Relaxed structures: Pbcn Rh2S3(100) on Fd-3m ZnCr2O4(100)

1 cell of Rh2S3(100) on 1 of ZnCr2O4(100), with [001] along [011]; the film is strained by −2.0% and −4.7% in the plane and +2.5% along its normal. The learned potential PET-MAD placed the film on the substrate, for up to three pairs of terminations. DFT then relaxed up to 6 Å on each side of the interface, with the rest of the substrate held and the rest of the film rigid, and the same atoms of each slab alone.

The interface (18 Cr, 36 O, 24 Rh, 36 S and 9 Zn atoms), relaxed in r2SCAN+rVV10:
123
Lattice="5.8641 0 0 -0.0701 5.8637 0 0 0 60.48" pbc="T T F"
O 0.386 0.128 7.745
O 2.293 2.94 8.141
Cr 1.266 1.533 8.215
Zn -0.014 4.917 9.221
Cr 2.898 3.001 9.95
O 4.161 1.53 10.075
O 1.526 1.418 10.153
O 4.214 4.498 10.178
O 1.581 4.51 10.305
Cr 2.959 0.134 10.391
Zn 5.731 1.479 11.232
O 2.897 3.095 12.115
Cr 1.427 4.387 12.272
Cr 4.345 4.372 12.273
O 2.903 5.741 12.27
O 5.818 3.069 12.364
O 5.789 5.723 12.362
Zn 2.915 1.546 13.313
O 1.291 4.415 14.255
O 4.468 4.38 14.255
Cr 0 0 14.355
Cr -0.035 2.932 14.355
O 4.503 1.449 14.454
O 1.326 1.483 14.454
Zn 2.88 4.398 15.397
O 5.845 0.122 16.341
O -0.016 2.809 16.341
Cr 1.448 1.466 16.44
Cr 4.381 1.466 16.44
O 2.913 0.122 16.539
O 2.916 2.809 16.539
Zn -0.052 4.398 17.483
O 1.571 1.449 18.426
O 4.258 1.483 18.426
Cr 2.932 0 18.526
Cr 2.897 2.932 18.526
O 1.536 4.38 18.625
O 4.223 4.415 18.625
Zn -0.018 1.466 19.569
O 2.878 3.054 20.512
O 2.881 5.741 20.512
Cr 1.413 4.398 20.611
Cr 4.346 4.398 20.611
O 5.81 3.054 20.711
O -0.051 5.741 20.711
Zn 2.915 1.467 21.668
O 1.296 4.423 22.583
O 4.498 4.378 22.587
Cr -0.001 2.923 22.699
Cr -0.054 5.863 22.708
O 4.517 1.448 22.832
O 1.341 1.456 22.816
Zn 2.896 4.516 23.699
O 0.05 2.813 24.634
O 5.837 0.143 24.728
Cr 1.517 1.445 24.836
Cr 4.374 1.505 24.762
O 2.925 2.853 24.778
O 2.982 0.172 24.87
Zn 5.658 4.393 25.776
Cr 2.643 3.343 26.648
O 1.698 1.806 26.76
O 4.441 3.237 26.816
S 1.018 4.695 27.836
S 4.053 0.117 28.191
Rh 1.904 0.902 28.613
Rh 4.822 3.822 28.763
S 0.163 2.016 29.549
S 3.075 2.664 29.611
Rh 4.333 0.855 30.508
Rh 1.311 3.792 30.56
S 2.166 0.059 30.843
S 5.072 4.625 30.92
S 2.154 3.011 32.536
S 5.095 1.693 32.561
Rh 1.389 0.901 32.937
Rh 4.28 3.811 32.952
S 0.085 5.006 33.894
S 3.005 5.571 33.874
Rh 4.735 0.906 34.819
Rh 1.768 3.816 34.818
S 1.025 1.68 35.216
S 3.941 3.026 35.211
S 3.977 0.093 36.899
S 0.99 4.611 36.893
Rh 1.807 0.884 37.292
Rh 4.7 3.836 37.291
S 0.123 2.073 38.217
S 3.04 2.636 38.238
Rh 4.323 0.874 39.165
Rh 1.359 3.824 39.165
S 2.172 0.098 39.564
S 5.052 4.62 39.56
S 5.087 1.689 41.244
S 2.135 3.031 41.242
Rh 1.393 0.892 41.643
Rh 4.288 3.808 41.638
S 0.085 5.006 42.588
S 3.005 5.571 42.568
Rh 4.735 0.906 43.513
Rh 1.768 3.816 43.512
S 1.025 1.68 43.91
S 3.941 3.026 43.905
S 3.977 0.093 45.593
S 0.99 4.611 45.587
Rh 1.807 0.884 45.986
Rh 4.7 3.836 45.986
S 0.123 2.073 46.911
S 3.04 2.636 46.932
Rh 4.316 0.877 47.862
Rh 1.352 3.837 47.859
S 2.165 0.098 48.266
S 5.05 4.624 48.258
S 5.114 1.722 49.865
S 2.161 2.999 49.864
Rh 1.383 0.903 50.32
Rh 4.282 3.81 50.311
S 0.156 4.926 51.311
S 3.076 5.649 51.285
Rh 4.899 0.988 52.031
Rh 1.94 3.729 52.034
S 1.128 1.688 52.636
S 4.042 3.02 52.618

The strained slab of Pbcn Rh2S3(100) alone (24 Rh and 36 S atoms), relaxed in r2SCAN+rVV10:
60
Lattice="5.8641 0 0 -0.0701 5.8637 0 0 0 38.4" pbc="T T F"
S 4.159 0.105 7.003
S 1.175 4.593 6.984
Rh 2.051 0.788 7.558
Rh 4.941 3.917 7.56
S 0.279 2.013 8.301
S 3.2 2.689 8.327
Rh 4.437 0.876 9.313
Rh 1.465 3.829 9.303
S 2.307 0.074 9.705
S 5.191 4.639 9.7
S 2.251 3.018 11.342
S 5.205 1.697 11.351
Rh 1.495 0.903 11.74
Rh 4.394 3.806 11.736
S 0.2 5.001 12.689
S 3.12 5.566 12.67
Rh 4.85 0.902 13.615
Rh 1.883 3.811 13.614
S 1.14 1.675 14.011
S 4.056 3.022 14.006
S 4.091 0.088 15.695
S 1.104 4.606 15.688
Rh 1.922 0.879 16.088
Rh 4.815 3.832 16.087
S 0.237 2.069 17.012
S 3.155 2.632 17.034
Rh 4.438 0.869 17.961
Rh 1.473 3.82 17.96
S 2.287 0.093 18.36
S 5.167 4.616 18.356
S 5.201 1.684 20.04
S 2.25 3.026 20.037
Rh 1.507 0.887 20.439
Rh 4.403 3.804 20.433
S 0.2 5.001 21.383
S 3.12 5.566 21.364
Rh 4.85 0.902 22.309
Rh 1.883 3.811 22.308
S 1.14 1.675 22.706
S 4.056 3.022 22.7
S 4.091 0.088 24.389
S 1.104 4.606 24.383
Rh 1.922 0.879 24.782
Rh 4.815 3.832 24.781
S 0.237 2.069 25.706
S 3.155 2.632 25.728
Rh 4.431 0.872 26.657
Rh 1.467 3.832 26.654
S 2.28 0.093 27.062
S 5.165 4.62 27.054
S 5.228 1.718 28.661
S 2.276 2.995 28.659
Rh 1.498 0.898 29.116
Rh 4.397 3.805 29.107
S 0.27 4.922 30.106
S 3.19 5.644 30.081
Rh 5.014 0.983 30.827
Rh 2.055 3.725 30.83
S 1.243 1.683 31.432
S 4.157 3.016 31.413

The interface (18 Cr, 36 O, 24 Rh, 36 S and 9 Zn atoms), relaxed in r2SCAN+rVV10:
123
Lattice="5.8641 0 0 -0.0701 5.8637 0 0 0 60.48" pbc="T T F"
O 5.64 0.025 7.759
O 0.963 3.127 7.855
Cr 0.5 1.507 8.163
Zn 0.007 4.417 8.854
O 1.57 1.398 9.918
O 4.154 1.536 9.936
Cr 2.834 2.919 10.088
O 4.186 4.396 10.076
Cr 2.992 0.053 10.16
O 1.605 4.446 10.177
Zn 5.77 1.459 11.091
O 2.878 3.068 12.058
Cr 1.419 4.415 12.148
Cr 4.354 4.374 12.126
O 2.906 5.735 12.093
O 5.822 3.061 12.227
O -0.068 5.73 12.231
Zn 2.916 1.482 13.205
O 1.291 4.415 14.125
O 4.468 4.38 14.125
Cr 0 0 14.225
Cr -0.035 2.932 14.225
O 4.503 1.449 14.324
O 1.326 1.483 14.324
Zn 2.88 4.398 15.268
O 5.845 0.122 16.211
O -0.016 2.809 16.211
Cr 1.448 1.466 16.31
Cr 4.381 1.466 16.31
O 2.913 0.122 16.41
O 2.916 2.809 16.41
Zn -0.052 4.398 17.353
O 1.571 1.449 18.297
O 4.258 1.483 18.297
Cr 2.932 0 18.396
Cr 2.897 2.932 18.396
O 1.536 4.38 18.495
O 4.223 4.415 18.495
Zn -0.018 1.466 19.439
O 2.878 3.054 20.382
O 2.881 5.741 20.382
Cr 1.413 4.398 20.482
Cr 4.346 4.398 20.482
O 5.81 3.054 20.581
O -0.051 5.741 20.581
Zn 2.953 1.469 21.531
O 4.49 4.402 22.46
O 1.314 4.454 22.455
Cr 0.011 0.013 22.585
Cr 0.006 2.97 22.571
O 1.348 1.502 22.657
O 4.538 1.485 22.692
Zn 2.903 4.538 23.633
O 0.085 2.855 24.502
O 0.003 0.177 24.583
Cr 1.535 1.461 24.579
Cr 4.423 1.584 24.633
O 3.014 0.282 24.675
O 2.904 2.878 24.692
Zn -0.034 4.445 25.79
Cr 2.811 3.333 26.615
O 4.597 3.236 26.708
O 1.631 4.661 26.745
S 5.345 0.402 28.174
S 2.378 1.721 28.231
Rh 4.554 2.549 28.721
Rh 1.532 5.438 28.694
S 0.369 3.703 29.624
S 3.299 4.326 29.585
Rh 2.107 2.545 30.547
Rh 4.995 5.503 30.533
S 1.35 0.42 30.903
S 4.267 1.753 30.909
S 1.335 3.372 32.583
S 4.246 4.693 32.583
Rh 5.06 2.581 32.974
Rh 2.092 5.488 32.977
S 0.475 0.825 33.901
S 3.395 1.389 33.921
Rh 1.712 2.579 34.845
Rh 4.609 5.489 34.846
S 5.403 3.369 35.238
S 2.455 4.716 35.243
S 5.438 0.439 36.926
S 2.491 1.785 36.92
Rh 4.644 2.559 37.318
Rh 1.673 5.512 37.319
S 3.357 4.322 38.244
S 0.44 3.759 38.265
Rh 2.122 2.571 39.192
Rh 5.021 5.521 39.192
S 1.379 0.434 39.591
S 4.292 1.775 39.587
S 1.345 3.365 41.268
S 4.258 4.707 41.271
Rh 5.056 2.587 41.665
Rh 2.088 5.503 41.67
S 0.475 0.825 42.595
S 3.395 1.389 42.615
Rh 1.712 2.579 43.539
Rh 4.609 5.489 43.54
S 5.403 3.369 43.932
S 2.455 4.716 43.937
S 5.438 0.439 45.62
S 2.491 1.785 45.614
Rh 4.644 2.559 46.012
Rh 1.673 5.512 46.013
S 3.357 4.322 46.938
S 0.44 3.759 46.959
Rh 2.128 2.559 47.886
Rh 5.028 5.519 47.889
S 1.385 0.434 48.293
S 4.294 1.771 48.285
S 1.319 3.396 49.89
S 4.231 4.673 49.892
Rh 5.062 2.586 50.338
Rh 2.097 5.492 50.347
S 0.405 0.747 51.312
S 3.325 1.469 51.337
Rh 1.54 2.666 52.061
Rh 4.445 5.408 52.058
S 5.302 3.375 52.644
S 2.352 4.707 52.663
